Relaxed point defects in AlTlCsRbO4 (I-4)

Each is one defect in a periodic cell, named by the atoms that it adds and removes. Nearby atoms may have rearranged, and its site needn't be the most stable one. Unless it was free, the lattice is the bulk crystal's, which may come from another functional.

Be in place of one Al atom (Al5BeCs6O24Rb6Tl6, charge -1), loosely relaxed in r2SCAN:
48
Lattice="-6.0822 0 8.0029 -6.0822 0 -8.0029 -3.0411 -9.1233 -4.0015" pbc="T T T"
O -7.409 -5.415 -8.953
Al -6.082 -6.101 -7.999
O -6.806 -1.268 -7.199
O -6.757 -7.435 -7.047
O -5.388 -4.784 -7.032
Tl -6.109 -2.939 -6.126
Rb -9.105 -6.073 -6.046
Tl -5.978 -9.116 -5.881
O -10.429 -8.392 -4.98
O -7.802 -3.701 -4.96
O -4.39 -2.365 -4.926
O -4.296 -8.403 -4.835
Al -9.124 -9.112 -4.022
Cs -12.151 -6.072 -3.997
Cs -6.062 -6.025 -4.034
Al -9.121 -3.005 -4.003
Al -3.054 -3.047 -3.989
Cs -6.09 -0.004 -3.953
O -14.483 -7.874 -3.183
O -8.39 -7.794 -3.085
O -9.833 -4.329 -3.052
O -2.342 -1.719 -3.064
O -3.731 -4.362 -3.01
O -8.442 -1.686 -3.038
Rb -5.988 -9.102 -2.071
Tl -3.015 -6.202 -2.11
Tl -9.111 -6.075 -2.013
Rb -6.096 -3.037 -2.043
Rb -12.189 -2.977 -1.936
Tl -9.227 -0.002 -1.88
O -10.842 -6.797 -0.964
O -7.374 -5.362 -0.97
O -4.776 -0.714 -0.971
O -4.732 -6.778 -0.91
O -10.902 -0.729 -0.834
Cs -3.07 -3.078 -0.052
Cs -9.116 -9.117 0.01
Al -6.074 -6.085 0.005
Cs -9.133 -3.064 0.024
Be -12.163 -0.01 -0.004
O -6.816 -1.291 0.94
O -6.795 -7.389 0.952
O -5.385 -4.752 0.959
Tl -6.095 -3.018 2.009
Rb -9.219 -0.027 1.979
Rb -9.111 -6.162 2.074
O -7.822 -3.76 3.049
O -4.362 -2.295 3.049

Be in place of one Al atom (Al5BeCs6O24Rb6Tl6, charge +1), loosely relaxed in r2SCAN:
48
Lattice="-6.0822 0 8.0029 -6.0822 0 -8.0029 -3.0411 -9.1233 -4.0015" pbc="T T T"
O -7.404 -5.579 -9.08
O -6.729 -1.314 -7.097
O -6.771 -7.326 -6.901
Tl -6.008 -2.987 -5.998
Rb -9.177 -6.059 -5.899
O -10.431 -8.449 -4.986
O -7.71 -3.729 -4.9
O -4.319 -2.208 -4.851
O -3.867 -8.252 -4.556
Al -9.133 -9.115 -3.992
Cs -12.231 -6.063 -4.04
Cs -6.091 -6.077 -4.037
Al -9.095 -3.055 -4.012
Cs -6.304 -0.004 -3.998
O -2.834 -7.673 -3.565
O -9.859 -4.419 -3.164
O -8.398 -7.774 -3.113
O -3.774 -4.292 -3.05
O -8.459 -1.759 -2.987
Rb -12.267 -9.112 -2.17
Tl -3.253 -0.089 -2.226
Tl -9.155 -6.092 -2.017
Tl -3.19 -6.018 -1.977
Rb -6.108 -3.082 -1.99
Rb -12.056 -3.066 -1.903
Tl -9.212 -0.036 -1.927
O -4.824 -6.851 -0.955
O -10.856 -6.883 -0.933
O -7.436 -5.404 -0.938
O -4.733 -0.755 -0.88
O -10.718 -0.799 -0.636
Al -12.152 -6.116 -0.025
Al -6.124 -6.111 0.01
Cs -9.035 -3.076 0.031
Be -12.044 -0.309 0.02
Cs -2.956 -3.096 0.057
O -11.497 -4.718 0.831
O -5.384 -4.776 0.913
O -6.808 -7.421 0.979
O -6.783 -1.271 1.015
Rb -3.017 -0.017 1.838
Rb -9.117 -6.052 1.92
Tl -6.033 -3.035 1.993
O -4.272 -2.33 2.975
O -7.774 -3.701 3.088
Al -9.087 -3.004 4.026
Cs -6.035 -0.019 3.954
O -8.311 -1.738 5.061

Be in place of one Al atom (Al5BeCs6O24Rb6Tl6, charge +3), loosely relaxed in r2SCAN:
48
Lattice="-6.0822 0 8.0029 -6.0822 0 -8.0029 -3.0411 -9.1233 -4.0015" pbc="T T T"
O -7.381 -5.564 -9.114
Cs -9.387 -9.117 -8.079
Al -6.095 -6.106 -8.016
O -5.448 -4.707 -7.154
O -6.639 -1.303 -6.996
O -6.819 -7.322 -6.908
Rb -9.189 -6.043 -5.867
Tl -5.937 -3.036 -5.927
O -10.44 -8.448 -4.986
O -7.667 -3.679 -4.827
O -4.313 -2.157 -4.81
O -3.71 -8.196 -4.329
Cs -12.302 -6.053 -4.019
Cs -6.131 -6.136 -4.037
Al -9.107 -3.068 -4.004
O -2.778 -7.734 -3.351
O -9.865 -4.451 -3.191
O -3.757 -4.403 -3.208
O -8.458 -7.775 -3.121
O -8.514 -1.777 -2.951
O -2.25 -1.817 -2.881
Tl -3.325 -0.137 -2.422
Rb -12.198 -9.095 -2.196
Tl -9.211 -6.109 -2.003
Rb -6.065 -3.081 -2.021
Tl -9.178 -0.003 -1.971
Rb -12.046 -3.095 -1.914
Tl -3.225 -5.898 -1.822
O -4.916 -6.828 -1.059
O -10.858 -6.894 -0.874
O -7.518 -5.424 -0.894
O -4.717 -0.72 -0.923
O -10.718 -0.792 -0.722
Al -6.155 -6.096 -0.008
Cs -9.019 -3.06 0.002
Al -6.081 -0.013 -0.03
Cs -2.895 -2.989 0.079
Be -11.95 -0.372 0.08
O -5.346 -4.751 0.818
O -6.814 -7.388 1.012
O -6.765 -1.289 0.978
Rb -3.081 -0.009 1.814
Rb -9.168 -6.005 1.926
Tl -6.013 -3.048 1.94
O -4.256 -2.357 2.947
O -7.771 -3.673 3
Cs -6.044 -0.062 3.937
Al -9.067 -3.032 3.997

Be in place of one Al atom (Al5BeCs6O24Rb6Tl6, atomic moments summing to 0.8 μB), loosely relaxed in r2SCAN:
48
Lattice="-6.0822 0 8.0029 -6.0822 0 -8.0029 -3.0411 -9.1233 -4.0015" pbc="T T T"
O -8.519 -7.834 -11.201
O -7.41 -5.424 -8.936
Cs -9.133 -9.115 -7.952
O -6.738 -1.276 -7.185
O -6.742 -7.396 -6.991
O -5.375 -4.752 -7.047
Tl -6.085 -2.958 -6.059
Rb -9.114 -6.049 -6.002
Tl -12.206 -9.087 -5.943
O -4.202 -8.515 -4.978
O -10.43 -8.378 -4.953
O -7.772 -3.701 -4.914
O -4.374 -2.317 -4.911
Al -9.121 -9.102 -3.998
Cs -12.169 -6.033 -3.986
Cs -6.063 -6.033 -4.033
Al -9.121 -3.01 -3.99
Al -3.045 -3.036 -3.993
O -8.374 -7.782 -3.078
O -3.737 -4.359 -3.035
O -9.838 -4.331 -3.047
O -8.445 -1.689 -3.015
Rb -12.255 -9.113 -2.026
Tl -9.113 -6.071 -2.005
Tl -3.04 -6.139 -2.041
Rb -6.089 -3.047 -2.034
Rb -12.186 -3 -1.936
Tl -3.002 -0.024 -1.949
O -10.848 -6.797 -0.959
O -4.755 -6.79 -0.917
O -7.395 -5.347 -0.939
O -4.765 -0.715 -0.939
O -10.943 -0.639 -0.924
Cs -9.111 -9.119 -0.038
Al -12.149 -6.088 0.016
Al -6.079 -6.07 0.007
Cs -3.046 -3.073 -0.015
Cs -9.12 -3.05 0.015
Be -12.16 -0.029 0
O -6.804 -7.383 0.948
O -5.373 -4.749 0.957
O -6.82 -1.279 0.952
Rb -9.094 -6.113 2.03
Tl -6.086 -3.012 2.001
Rb -2.963 -0.002 1.968
O -7.813 -3.74 3.05
O -4.338 -2.307 3.031
O -8.398 -1.721 4.95

Be in place of one Al atom (Al5BeCs6O24Rb6Tl6, charge +2, atomic moments summing to 0.9 μB), loosely relaxed in r2SCAN:
48
Lattice="-6.0822 0 8.0029 -6.0822 0 -8.0029 -3.0411 -9.1233 -4.0015" pbc="T T T"
O -8.663 -7.635 -11.191
O -7.392 -5.473 -9.04
Cs -9.394 -9.106 -8.097
O -5.409 -4.752 -7.084
O -6.838 -7.346 -6.958
O -6.688 -1.351 -7.027
Rb -9.189 -6.053 -5.862
Tl -5.977 -3.056 -5.896
O -10.466 -8.431 -4.967
O -7.698 -3.765 -4.853
O -4.328 -2.149 -4.81
O -3.471 -8.13 -4.085
Cs -6.114 -6.16 -4.047
Cs -12.258 -6.045 -4.046
Al -9.111 -3.086 -4.016
O -9.896 -4.454 -3.193
O -3.782 -4.387 -3.179
O -8.421 -7.802 -3.102
O -8.488 -1.797 -2.99
O -2.237 -1.823 -2.898
Tl -3.336 -0.155 -2.442
Rb -12.161 -9.118 -2.224
Tl -9.189 -6.113 -2.041
Rb -12.051 -3.115 -1.965
Rb -6.101 -3.08 -2.019
Tl -9.156 -0.034 -2.004
Tl -3.244 -5.792 -1.708
O -4.933 -6.82 -1.113
O -4.743 -0.716 -0.966
O -10.88 -6.878 -0.913
O -7.532 -5.399 -0.891
O -10.758 -0.821 -0.802
Al -12.162 -6.093 -0.005
Al -6.177 -6.112 -0.028
Cs -9.052 -3.07 -0.019
Al -6.096 -0.003 -0.033
Cs -2.922 -2.941 0.113
Be -11.941 -0.506 0.056
O -5.334 -4.803 0.828
O -6.821 -7.439 0.944
O -6.754 -1.311 0.952
Rb -9.124 -6.016 1.881
Tl -6.021 -3.076 1.913
Rb -3.126 -0.012 1.916
O -4.27 -2.379 2.939
O -7.791 -3.69 2.993
Cs -6.05 -0.08 3.914
Al -9.078 -3.042 3.986
